Relaxed structures from a DFT study of Cl substituting for Co at the coincidence interface of B20 CoSi(001) with O-terminated α-quartz SiO2(0001)

They can include metastable forms and reference structures, such as a clean host or a free molecule. Learned potentials proposed many of the starting structures, and made any amorphous part.

A periodic cell (ClCo80O84Si116, net moment 21.2 μB), relaxed in r2SCAN with the first 53 atoms held:
281
Lattice="8.7644 0 0 -4.3822 17.5288 0 0.4487 0.4788 22.386" pbc="T T T"
Si 4.961 2.106 0.055
Si 5.24 7.024 0.192
Co 1.742 8.999 0.379
Si 0.798 11.449 0.407
Si 0.875 2.585 0.453
Si -3.545 15.672 0.505
Si 0.904 15.664 0.513
Co 1.72 0.313 0.612
Co 6.08 4.742 0.554
Co 1.71 4.808 0.555
Si 0.775 6.864 0.585
Co 6.117 9.206 0.722
Co 1.696 13.531 0.729
Co 6.09 0.322 0.773
Co -2.66 13.545 0.801
Si -0.496 4.602 1.247
Si 8.269 0.207 1.279
Si -0.508 8.976 1.32
Si 3.877 13.313 1.329
Si 3.868 0.141 1.441
Co 3.057 2.437 1.383
Si 3.843 4.599 1.356
Co -1.408 6.84 1.446
Co 3.075 6.915 1.446
Si 3.875 9.056 1.356
Co -1.292 11.284 1.366
Si -0.504 13.457 1.439
Co 7.423 2.461 1.516
Co 2.893 11.208 1.535
Co -1.381 15.606 1.588
Co 3.031 15.618 1.562
Si 5.923 9.866 20.24
Si 1.779 1.91 20.289
Si 1.935 6.838 20.293
Si 1.665 12.05 20.29
Si -2.712 14.77 20.303
Si 1.408 17.558 20.334
Si 5.902 5.007 20.362
O 5.599 11.293 20.96
O 2.257 5.487 21.055
O 2.32 0.68 21.152
O 5.605 1.396 21.216
O 0.958 2.953 21.24
O -2.026 13.551 21.185
O 5.63 6.295 21.336
O 5.339 15.816 21.296
O 1.158 16.252 21.252
O 1.503 8 21.426
O 6.083 8.739 21.401
O 1.635 10.843 21.438
O 1.351 13.187 21.415
O 6.093 3.86 21.544
Si -2.283 12.115 22.076
Co 0.816 1.566 2.691
Co 5.185 1.574 2.749
Si 1.703 3.803 2.687
Si 6.032 3.774 2.677
Co 0.807 5.93 2.725
Co 5.17 5.919 2.712
Si 1.686 8.178 2.704
Si 6.027 8.155 2.745
Co 0.769 10.281 2.669
Co 5.172 10.341 2.793
Si -2.735 12.52 2.784
Si 1.66 12.563 2.802
Co 5.149 14.703 2.807
Si -2.723 16.944 2.782
Si 1.686 16.927 2.805
Co 0.79 14.707 2.861
Si -1.339 5.966 3.531
Si 3.042 5.975 3.547
Si -1.368 10.355 3.538
Si 3.042 1.593 3.554
Si 7.44 1.587 3.564
Co -0.423 3.718 3.631
Co 3.932 3.717 3.613
Co -0.439 8.115 3.63
Co 3.926 8.109 3.643
Si 3.032 10.351 3.588
Si 3.037 14.734 3.636
Co -0.443 12.477 3.688
Co 3.901 12.49 3.727
Si -1.355 14.735 3.658
Co -0.425 16.873 3.712
Co 3.933 16.872 3.711
Co 6.126 4.631 4.846
Co 1.727 0.29 4.919
Co 6.136 0.283 4.933
Si 0.88 2.417 4.949
Si 5.237 2.415 4.945
Co 1.737 4.643 4.875
Si 0.855 6.776 4.94
Si 5.234 6.769 4.939
Co 6.082 9.025 4.9
Co 1.717 9.053 4.892
Si 0.832 11.165 4.992
Si 5.239 11.179 4.998
Co -2.677 13.423 4.957
Co 1.737 13.42 4.987
Si -3.53 15.557 5.037
Si 0.852 15.559 5.079
Si -0.509 4.616 5.744
Si 3.867 4.59 5.75
Si 3.861 0.218 5.828
Si 8.245 0.22 5.836
Co 3.022 2.443 5.831
Co 7.358 2.479 5.793
Co -1.39 6.829 5.778
Co 2.987 6.83 5.802
Si -0.55 8.987 5.757
Si 3.853 8.963 5.78
Co -1.397 11.217 5.841
Si -0.523 13.373 5.846
Co 2.937 11.253 5.881
Si 3.862 13.385 5.879
Co -1.383 15.623 5.896
Co 2.974 15.628 5.917
Co 5.223 1.508 7.062
Co 0.75 1.58 7.079
Si 1.687 3.754 7.129
Co 0.818 5.908 7.085
Co 5.179 5.899 7.068
Si 6.035 8.134 7.109
Co 0.811 10.233 7.089
Co 5.133 10.292 7.111
Si -2.69 17.035 7.136
Si 6.083 3.745 7.201
Si 1.677 8.116 7.156
Si -2.729 12.544 7.215
Co 0.856 14.672 7.223
Co 5.185 14.738 7.224
Si 1.683 16.948 7.348
Si 1.658 12.47 7.459
Co -0.435 3.793 7.946
Si 3.025 5.948 7.942
Si 7.444 5.996 7.936
Si 2.99 10.265 7.94
Si 3.191 1.622 8.033
Si 7.392 1.56 7.962
Co 3.937 3.745 7.959
Co -0.468 8.102 7.95
Co 3.88 8.062 8.048
Si -1.279 10.384 8.004
Co -0.57 12.544 8.002
Co 3.932 12.465 8.048
Si -1.377 14.678 7.952
Si 3.097 14.749 8.121
Co -0.492 16.813 8.222
Co 3.93 16.917 8.174
Co 1.724 0.5 9.193
Co 6.152 4.731 9.238
Co 6.105 9.041 9.176
Co 1.693 4.642 9.285
Si 5.29 6.817 9.344
Si -3.121 15.889 9.275
Co 1.706 8.918 9.372
Co -2.77 13.335 9.438
Si 0.685 2.457 9.529
Si 0.796 6.801 9.452
Co 0.616 11.138 9.536
Si 5.204 11.082 9.473
Co 1.68 16.007 9.468
Co 5.438 0.857 9.623
Co 2.062 13.434 9.579
Co 7.147 2.68 9.84
Co -0.145 14.229 9.779
Si 4.025 4.734 9.936
Si -0.547 9.104 10.024
Co 2.889 11.034 9.98
Co -1.346 6.984 10.14
Si 7.595 0.239 10.192
Co 3.035 2.526 10.198
Si -0.519 4.729 10.197
Co 2.95 6.695 10.236
Si 3.982 9.02 10.153
Si -1.155 12.18 10.426
Si -0.873 17.657 10.481
Si 3.946 12.82 10.58
Cl -3.115 14.946 11.169
Si 1.69 14.755 11.332
Si 5.695 2.156 11.409
Si 1.878 5.118 11.435
Si 1.608 10.015 11.472
O 4.013 8.052 11.58
O 3.814 17.69 11.743
O 0.188 4.949 11.911
O 4.263 2.823 11.987
O 7.096 6.791 12.018
O 0.172 14.834 12.03
O -1.126 17.057 12.009
O -1.408 11.985 12.054
O 4.232 12.779 12.202
O 0.166 9.934 12.301
O 2.6 14.775 12.685
O 6.48 1.845 12.825
O 2.512 4.546 12.822
O 2.514 9.705 12.82
Si -0.708 5.981 12.958
Si -0.475 15.968 13.024
Si 7.847 0.986 13.103
Si 3.628 8.578 13.095
Si -0.589 11.102 13.138
Si 3.628 3.5 13.343
Si 3.631 13.731 13.362
O 0.318 1.925 13.59
O 0.457 6.833 13.686
O 4.894 9.241 13.808
O 0.458 12.061 13.904
O 0.611 16.759 13.908
O 7.337 5 14.021
O 3.019 7.387 14.002
O 4.781 14.604 14.034
O -1.47 15.19 14.022
O 4.767 4.28 14.137
O 2.89 2.349 14.183
O -1.513 10.338 14.187
O 3.12 17.498 14.31
O 2.933 12.803 14.467
Si 1.418 2.009 14.789
Si 1.63 7.033 14.774
Si 6.03 9.585 14.892
Si -2.661 14.593 14.933
Si 6.127 4.532 14.976
Si 1.744 17.044 15.024
Si 1.564 12.225 15.074
O 1.488 0.566 15.486
O -2.384 13.087 15.474
O 1.835 5.68 15.612
O 6.538 8.21 15.567
O 6.534 3.156 15.703
O 1.905 10.796 15.721
O 1.218 8.24 15.761
O 2.066 15.677 15.814
O 1.071 3.161 15.866
O 5.614 0.686 16.023
O 5.482 10.613 16.015
O 5.819 5.692 16.053
O 1.018 13.266 16.189
O -2.933 15.531 16.203
Si 1.468 9.558 16.649
Si 5.87 12.061 16.631
Si 1.428 4.523 16.665
Si 6.089 7.144 16.698
Si -2.999 17.056 16.714
Si 5.995 2.072 16.782
Si 1.469 14.651 16.909
O 4.521 12.599 17.332
O 4.71 7.659 17.356
O 0.096 9.953 17.399
O 4.7 2.679 17.522
O 0.096 4.936 17.481
O 4.37 17.228 17.512
O 2.698 4.369 17.646
O 0.17 15.323 17.571
O -1.695 17.276 17.634
O 2.645 9.293 17.714
O -1.692 11.899 17.709
O 7.19 1.822 17.831
O 7.265 7.031 17.799
O 2.624 14.339 17.997
Si 3.819 8.462 18.43
Si 3.79 3.566 18.525
Si -0.627 10.934 18.45
Si 3.785 13.361 18.548
Si -0.669 16.367 18.483
Si 8.171 0.778 18.582
Si -0.527 5.974 18.555
O 0.695 1.547 19.136
O 0.344 17.443 19.131
O 4.746 9.531 19.215
O 0.47 11.844 19.223
O 4.757 4.626 19.311
O 0.67 6.771 19.265
O 4.909 14.186 19.336
O 3.204 7.419 19.475
O -1.416 9.996 19.503
O 3.058 12.269 19.518
O -1.507 15.447 19.5
O 3.048 2.631 19.579
O 7.321 5.17 19.624
O 2.913 17.565 19.723

A periodic cell (ClCo80O84Si116, net moment 20.5 μB), relaxed in r2SCAN with the first 53 atoms held:
281
Lattice="8.7644 0 0 -4.3822 17.5288 0 0.4487 0.4788 22.386" pbc="T T T"
Si 4.961 2.106 0.055
Si 5.24 7.024 0.192
Co 1.742 8.999 0.379
Si 0.798 11.449 0.407
Si 0.875 2.585 0.453
Si -3.545 15.672 0.505
Si 0.904 15.664 0.513
Co 1.72 0.313 0.612
Co 6.08 4.742 0.554
Co 1.71 4.808 0.555
Si 0.775 6.864 0.585
Co 6.117 9.206 0.722
Co 1.696 13.531 0.729
Co 6.09 0.322 0.773
Co -2.66 13.545 0.801
Si -0.496 4.602 1.247
Si 8.269 0.207 1.279
Si -0.508 8.976 1.32
Si 3.877 13.313 1.329
Si 3.868 0.141 1.441
Co 3.057 2.437 1.383
Si 3.843 4.599 1.356
Co -1.408 6.84 1.446
Co 3.075 6.915 1.446
Si 3.875 9.056 1.356
Co -1.292 11.284 1.366
Si -0.504 13.457 1.439
Co 7.423 2.461 1.516
Co 2.893 11.208 1.535
Co -1.381 15.606 1.588
Co 3.031 15.618 1.562
Si 5.923 9.866 20.24
Si 1.779 1.91 20.289
Si 1.935 6.838 20.293
Si 1.665 12.05 20.29
Si -2.712 14.77 20.303
Si 1.408 17.558 20.334
Si 5.902 5.007 20.362
O 5.599 11.293 20.96
O 2.257 5.487 21.055
O 2.32 0.68 21.152
O 5.605 1.396 21.216
O 0.958 2.953 21.24
O -2.026 13.551 21.185
O 5.63 6.295 21.336
O 5.339 15.816 21.296
O 1.158 16.252 21.252
O 1.503 8 21.426
O 6.083 8.739 21.401
O 1.635 10.843 21.438
O 1.351 13.187 21.415
O 6.093 3.86 21.544
Si -2.283 12.115 22.076
Co 0.817 1.563 2.692
Co 5.186 1.572 2.749
Si 1.704 3.8 2.687
Si 6.033 3.771 2.676
Co 0.808 5.928 2.724
Co 5.172 5.917 2.711
Si 1.687 8.176 2.703
Si 6.027 8.154 2.744
Co 0.769 10.279 2.67
Co 5.176 10.34 2.793
Si -2.734 12.519 2.783
Si 1.656 12.56 2.8
Co 5.151 14.703 2.808
Si -2.723 16.942 2.784
Si 1.686 16.927 2.805
Co 0.787 14.707 2.856
Si -1.337 5.962 3.529
Si 3.044 5.972 3.546
Si -1.367 10.355 3.54
Si 3.043 1.591 3.556
Si 7.443 1.584 3.563
Co -0.421 3.713 3.632
Co 3.935 3.714 3.613
Co -0.438 8.112 3.628
Co 3.927 8.106 3.641
Si 3.034 10.347 3.586
Si 3.036 14.73 3.631
Co -0.448 12.476 3.69
Co 3.905 12.484 3.721
Si -1.357 14.736 3.663
Co -0.43 16.874 3.713
Co 3.937 16.869 3.712
Co 6.131 4.625 4.845
Co 1.732 0.285 4.925
Co 6.139 0.285 4.932
Si 5.24 2.411 4.947
Co 1.741 4.638 4.874
Si 0.859 6.772 4.938
Si 5.238 6.766 4.935
Co 1.718 9.048 4.888
Co 6.088 9.022 4.899
Si 0.883 2.411 4.953
Si 0.83 11.162 4.989
Si 5.245 11.176 5
Co -2.672 13.417 4.962
Co 1.737 13.408 4.976
Si -3.523 15.554 5.045
Si 0.842 15.556 5.059
Si -0.504 4.61 5.741
Si 3.871 4.586 5.748
Si 3.861 0.207 5.843
Si 8.247 0.208 5.846
Co 3.027 2.438 5.831
Co 7.367 2.47 5.802
Co -1.388 6.822 5.772
Co 2.992 6.825 5.799
Si -0.548 8.982 5.752
Si 3.858 8.959 5.778
Co -1.393 11.227 5.859
Co 2.941 11.238 5.869
Si -0.536 13.369 5.86
Si 3.874 13.373 5.861
Co -1.378 15.61 5.919
Co 2.957 15.629 5.885
Co 5.235 1.506 7.063
Co 0.757 1.568 7.084
Si 1.694 3.747 7.127
Co 0.823 5.901 7.08
Co 5.187 5.894 7.062
Si 6.04 8.13 7.107
Co 0.814 10.218 7.081
Co 5.143 10.289 7.112
Si -2.697 17.013 7.148
Si 6.09 3.738 7.198
Si 1.681 8.104 7.152
Si -2.719 12.565 7.238
Co 0.825 14.673 7.18
Co 5.191 14.728 7.199
Si 1.639 12.464 7.415
Si 1.69 16.946 7.351
Co -0.429 3.781 7.94
Si 3.033 5.941 7.937
Si 7.45 5.986 7.929
Co -0.467 8.091 7.942
Si 2.993 10.257 7.936
Si 7.404 1.536 7.981
Si 3.202 1.624 8.032
Co 3.945 3.743 7.956
Co 3.89 8.055 8.042
Si -1.277 10.373 7.991
Co 3.895 12.449 8.019
Si 2.985 14.651 7.963
Co -0.538 12.563 8.081
Si -1.273 14.681 8.083
Co -0.487 16.847 8.199
Co 3.94 16.905 8.182
Co 1.74 0.519 9.204
Co 6.16 4.725 9.232
Co 6.106 9.044 9.175
Co 1.696 4.64 9.277
Si 5.297 6.811 9.338
Si -2.957 15.894 9.318
Si 0.801 6.789 9.445
Co 1.72 8.89 9.364
Co -2.786 13.365 9.434
Si 0.691 2.463 9.535
Co 0.621 11.065 9.504
Si 5.177 11.093 9.47
Co 1.704 15.98 9.47
Co 5.435 0.856 9.623
Co 1.887 13.335 9.582
Co 7.146 2.679 9.844
Si 4.035 4.732 9.934
Si -0.542 9.079 10.017
Co 2.889 11.001 9.986
Co 3.828 14.979 9.979
Co -1.342 6.973 10.137
Co 3.043 2.544 10.197
Si -0.514 4.722 10.195
Co 2.959 6.686 10.231
Si 3.988 9.007 10.156
Si 3.192 17.71 10.206
Si -1.142 12.138 10.324
Si -0.872 17.701 10.51
Si 3.877 12.799 10.639
Cl -2.892 14.873 11.282
Si 5.699 2.147 11.415
Si 1.889 5.111 11.428
Si 1.589 14.626 11.358
Si 1.61 9.999 11.468
O 4.019 8.034 11.581
O 3.812 17.693 11.753
O 0.199 4.944 11.904
O 4.271 2.824 11.991
O 7.103 6.782 12.014
O -1.312 12.075 11.969
O 0.139 14.926 12.054
O -1.118 17.154 12.056
O 0.166 9.964 12.293
O 4.223 12.704 12.254
O 2.52 14.65 12.715
O 6.486 1.85 12.834
O 2.523 4.55 12.819
O 2.498 9.67 12.821
Si -0.697 5.974 12.952
Si 7.853 0.991 13.114
Si 3.627 8.559 13.095
Si -0.578 11.159 13.097
Si -0.48 16.038 13.058
Si 3.638 3.506 13.346
Si 3.619 13.681 13.393
O 0.325 1.931 13.592
O 0.465 6.829 13.681
O 4.883 9.236 13.808
O 0.468 12.089 13.899
O 7.353 4.987 14.011
O 3.027 7.369 14.008
O 4.758 14.601 14.028
O 0.604 16.814 13.956
O 4.777 4.286 14.138
O -1.567 10.417 14.102
O -1.495 15.267 14.05
O 2.896 2.363 14.193
O 3.131 17.503 14.321
O 2.96 12.769 14.535
Si 1.425 2.013 14.792
Si 1.635 7.021 14.775
Si 6.03 9.626 14.862
Si -2.684 14.625 14.934
Si 6.137 4.551 14.973
Si 1.557 12.223 15.092
Si 1.758 17.061 15.053
O 1.503 0.568 15.482
O -2.378 13.124 15.479
O 1.837 5.665 15.607
O 6.568 8.268 15.56
O 6.538 3.188 15.727
O 1.864 10.781 15.724
O 1.218 8.221 15.767
O 2.07 15.681 15.824
O 1.068 3.154 15.879
O 5.835 5.743 16.015
O 5.484 10.648 15.99
O 5.654 0.703 16.063
O 1.008 13.268 16.2
O -2.986 15.543 16.214
Si 5.876 12.086 16.624
Si 1.42 4.521 16.67
Si 6.107 7.187 16.678
Si 1.455 9.541 16.656
Si -3.018 17.071 16.717
Si 6.001 2.103 16.805
Si 1.465 14.656 16.914
O 4.723 7.686 17.341
O 4.527 12.61 17.336
O 0.085 9.931 17.41
O 4.685 2.695 17.519
O 0.085 4.946 17.474
O 4.343 17.272 17.493
O 0.163 15.333 17.568
O -1.716 17.273 17.645
O 2.682 4.377 17.663
O 2.64 9.292 17.715
O -1.685 11.902 17.699
O 7.273 7.051 17.787
O 7.18 1.875 17.878
O 2.616 14.34 18.005
Si 3.82 8.464 18.426
Si -0.628 10.934 18.448
Si 3.781 3.575 18.532
Si -0.531 5.986 18.549
Si -0.676 16.372 18.486
Si 8.161 0.803 18.587
Si 3.783 13.365 18.551
O 0.698 1.55 19.137
O 0.339 17.446 19.134
O 4.741 9.531 19.221
O 0.473 11.84 19.22
O 4.752 4.631 19.316
O 0.668 6.773 19.267
O 4.905 14.192 19.339
O 3.204 7.412 19.465
O -1.418 10.001 19.504
O 3.059 12.27 19.519
O -1.503 15.445 19.505
O 3.051 2.632 19.586
O 7.313 5.181 19.614
O 2.912 17.568 19.721

A periodic cell (ClCo80O84Si116, net moment 21.5 μB), relaxed in r2SCAN with the first 53 atoms held:
281
Lattice="8.7644 0 0 -4.3822 17.5288 0 0.4487 0.4788 22.386" pbc="T T T"
Si 4.961 2.106 0.055
Si 5.24 7.024 0.192
Co 1.742 8.999 0.379
Si 0.798 11.449 0.407
Si 0.875 2.585 0.453
Si -3.545 15.672 0.505
Si 0.904 15.664 0.513
Co 1.72 0.313 0.612
Co 6.08 4.742 0.554
Co 1.71 4.808 0.555
Si 0.775 6.864 0.585
Co 6.117 9.206 0.722
Co 1.696 13.531 0.729
Co 6.09 0.322 0.773
Co -2.66 13.545 0.801
Si -0.496 4.602 1.247
Si 8.269 0.207 1.279
Si -0.508 8.976 1.32
Si 3.877 13.313 1.329
Si 3.868 0.141 1.441
Co 3.057 2.437 1.383
Si 3.843 4.599 1.356
Co -1.408 6.84 1.446
Co 3.075 6.915 1.446
Si 3.875 9.056 1.356
Co -1.292 11.284 1.366
Si -0.504 13.457 1.439
Co 7.423 2.461 1.516
Co 2.893 11.208 1.535
Co -1.381 15.606 1.588
Co 3.031 15.618 1.562
Si 5.923 9.866 20.24
Si 1.779 1.91 20.289
Si 1.935 6.838 20.293
Si 1.665 12.05 20.29
Si -2.712 14.77 20.303
Si 1.408 17.558 20.334
Si 5.902 5.007 20.362
O 5.599 11.293 20.96
O 2.257 5.487 21.055
O 2.32 0.68 21.152
O 5.605 1.396 21.216
O 0.958 2.953 21.24
O -2.026 13.551 21.185
O 5.63 6.295 21.336
O 5.339 15.816 21.296
O 1.158 16.252 21.252
O 1.503 8 21.426
O 6.083 8.739 21.401
O 1.635 10.843 21.438
O 1.351 13.187 21.415
O 6.093 3.86 21.544
Si -2.283 12.115 22.076
Co 0.811 1.563 2.702
Si 1.699 3.796 2.692
Si 6.032 3.77 2.681
Co 0.805 5.925 2.726
Co 5.169 5.916 2.708
Si 1.685 8.174 2.701
Si 6.024 8.15 2.741
Co 0.768 10.279 2.662
Co 5.179 1.572 2.754
Co 5.171 10.338 2.783
Si -2.739 12.517 2.775
Si 1.654 12.562 2.792
Co 0.785 14.718 2.85
Co 5.141 14.704 2.802
Si -2.727 16.948 2.784
Si 1.688 16.937 2.81
Si -1.342 5.958 3.529
Si 3.041 5.97 3.546
Si -1.373 10.348 3.528
Si 3.033 1.597 3.563
Si 7.433 1.585 3.578
Co -0.424 3.707 3.64
Co 3.93 3.713 3.618
Co -0.44 8.111 3.623
Co 3.924 8.106 3.636
Si 3.032 10.345 3.581
Si -1.367 14.737 3.643
Si 3.03 14.744 3.635
Co -0.458 12.471 3.661
Co 3.907 12.488 3.707
Co -0.437 16.882 3.711
Co 3.932 16.891 3.7
Co 1.709 0.295 4.935
Co 1.732 4.637 4.875
Co 6.123 4.625 4.851
Si 0.854 6.776 4.935
Si 5.232 6.767 4.932
Co 6.079 9.022 4.891
Co 1.71 9.052 4.88
Co -2.684 13.427 4.943
Co 1.72 13.4 4.948
Co 6.126 0.287 4.95
Si 0.859 2.402 4.991
Si 5.235 2.412 4.959
Si 0.826 11.162 4.968
Si 5.232 11.171 4.984
Si -3.559 15.575 5.037
Si 0.845 15.568 5.057
Si -0.513 4.614 5.737
Si -0.554 8.987 5.747
Si 3.833 0.227 5.838
Co 7.367 2.452 5.827
Si 3.866 4.587 5.752
Co -1.393 6.828 5.766
Co 2.983 6.833 5.794
Si 3.844 8.965 5.772
Co -1.401 11.213 5.825
Si -0.513 13.359 5.79
Si 3.845 13.383 5.834
Co -1.424 15.659 5.841
Si 8.245 0.211 5.89
Co 3.002 2.437 5.853
Co 2.932 11.242 5.857
Co 2.969 15.632 5.884
Co 5.192 1.499 7.072
Si 1.692 3.774 7.126
Co 0.821 5.92 7.077
Co 5.178 5.913 7.059
Si 6.035 8.146 7.098
Co 0.804 10.241 7.069
Co 5.118 10.288 7.098
Co 0.804 1.556 7.219
Si 6.071 3.739 7.194
Si 1.682 8.131 7.151
Si -2.755 12.513 7.181
Co 0.796 14.688 7.165
Co 5.128 14.713 7.187
Si -2.716 16.997 7.294
Si 1.634 12.493 7.372
Si 1.652 16.929 7.366
Si -1.412 14.608 7.768
Co 3.931 3.746 7.944
Co -0.453 3.828 7.916
Si 3.025 5.967 7.928
Si 7.445 6.014 7.923
Co -0.467 8.112 7.935
Si 7.398 1.505 8.02
Co 3.88 8.088 8.048
Si 2.981 10.306 7.962
Si -1.272 10.403 8.017
Co -0.555 12.54 7.987
Co 3.889 12.474 7.996
Si 2.933 14.672 7.989
Si 3.068 1.561 8.082
Co -0.607 16.853 8.231
Co 3.895 16.875 8.185
Co 6.16 4.75 9.217
Co 6.113 9.062 9.164
Co 1.695 4.659 9.284
Si 5.297 6.847 9.325
Co -2.734 13.37 9.326
Si 0.758 2.53 9.41
Si 0.8 6.828 9.437
Co 1.729 8.944 9.367
Si 5.226 11.119 9.44
Co 5.399 1.002 9.545
Co 0.68 11.125 9.483
Si -2.696 15.741 9.455
Co 1.663 15.991 9.503
Co 1.859 13.357 9.61
Co 7.196 2.71 9.83
Co -0.403 14.662 9.752
Si 4.047 4.81 9.916
Co 4.011 15.05 9.94
Si -0.538 9.111 10.013
Co 2.952 11.087 10.018
Co 3.316 2.625 10.114
Co -1.347 7.001 10.116
Si -0.507 4.747 10.193
Co 2.95 6.736 10.227
Si 4.001 9.062 10.168
Si 3.055 17.61 10.21
Si -0.946 12.45 10.367
Si -0.123 16.963 10.496
Si 4.108 12.885 10.62
Cl 1.654 1.408 11.076
Si 1.605 14.741 11.348
Si 5.685 2.227 11.385
Si 1.854 5.176 11.432
Si 1.564 10.075 11.442
O 4.015 8.097 11.595
O 3.639 17.695 11.757
O 0.161 5.011 11.913
O 4.283 2.923 11.98
O 7.036 6.814 11.971
O -1.261 12.133 11.958
O -0.837 16.838 11.978
O 0.106 9.948 12.252
O 4.425 12.806 12.251
O 2.897 14.892 12.373
O 0.425 14.645 12.516
O 6.374 1.863 12.838
O 2.458 4.545 12.802
O 2.452 9.743 12.794
Si -0.84 5.957 12.941
Si 7.71 0.981 13.133
Si 3.474 8.539 13.088
Si -0.739 11.076 13.066
Si -0.445 15.824 13.203
Si 3.548 3.481 13.334
Si 3.612 13.747 13.282
O 0.163 1.906 13.669
O 7.13 4.882 13.845
O 2.744 7.283 13.786
O -1.913 10.271 13.783
O 0.177 6.789 13.868
O -1.696 15.145 13.929
O 2.779 2.273 14.06
O 4.601 9.06 14.081
O 2.571 12.84 14.096
O 0.145 11.841 14.165
O 4.597 4.213 14.286
O 4.569 14.522 14.285
O 0.391 16.707 14.251
O 2.969 17.455 14.291
Si 1.349 1.994 14.777
Si 1.481 7.038 14.772
Si 5.912 9.552 14.856
Si 6.037 4.503 14.962
Si 1.438 12.22 15.042
Si -2.763 14.568 14.987
Si 1.683 17.032 15.16
O 1.444 0.564 15.497
O -2.378 13.087 15.512
O 6.588 8.255 15.552
O 6.523 3.172 15.727
O 1.783 5.744 15.672
O 1.231 8.341 15.686
O 1.097 3.185 15.837
O 2.005 10.884 15.751
O 2.128 15.69 15.924
O 5.847 5.732 15.986
O 5.535 10.618 16.008
O 5.637 0.699 16.152
O 1.012 13.298 16.17
O -2.909 15.538 16.253
Si 1.513 9.619 16.622
Si 1.421 4.532 16.674
Si 6.127 7.167 16.663
Si 5.877 12.056 16.654
Si -3.009 17.068 16.737
Si 6.01 2.113 16.841
Si 1.467 14.641 16.952
O 4.509 12.584 17.334
O 4.751 7.665 17.35
O 0.132 10.008 17.373
O 0.086 4.887 17.511
O 4.351 17.242 17.521
O 4.706 2.713 17.559
O 2.695 4.382 17.648
O 0.156 15.328 17.581
O 2.666 9.278 17.688
O -1.703 11.906 17.748
O -1.703 17.305 17.651
O 7.302 7.022 17.76
O 7.214 1.888 17.885
O 2.587 14.287 18.061
Si 3.834 8.452 18.418
Si 3.778 3.591 18.544
Si -0.62 10.936 18.453
Si -0.678 16.381 18.487
Si 8.171 0.794 18.596
Si -0.522 5.964 18.552
Si 3.784 13.331 18.569
O 0.71 1.543 19.134
O 0.343 17.449 19.135
O 4.747 9.526 19.216
O 0.468 11.853 19.23
O 4.741 4.654 19.324
O 0.672 6.763 19.263
O 4.911 14.172 19.34
O 3.202 7.415 19.462
O -1.411 9.984 19.495
O 3.075 12.231 19.54
O -1.515 15.458 19.502
O 3.045 2.648 19.595
O 7.313 5.178 19.622
O 2.914 17.57 19.728
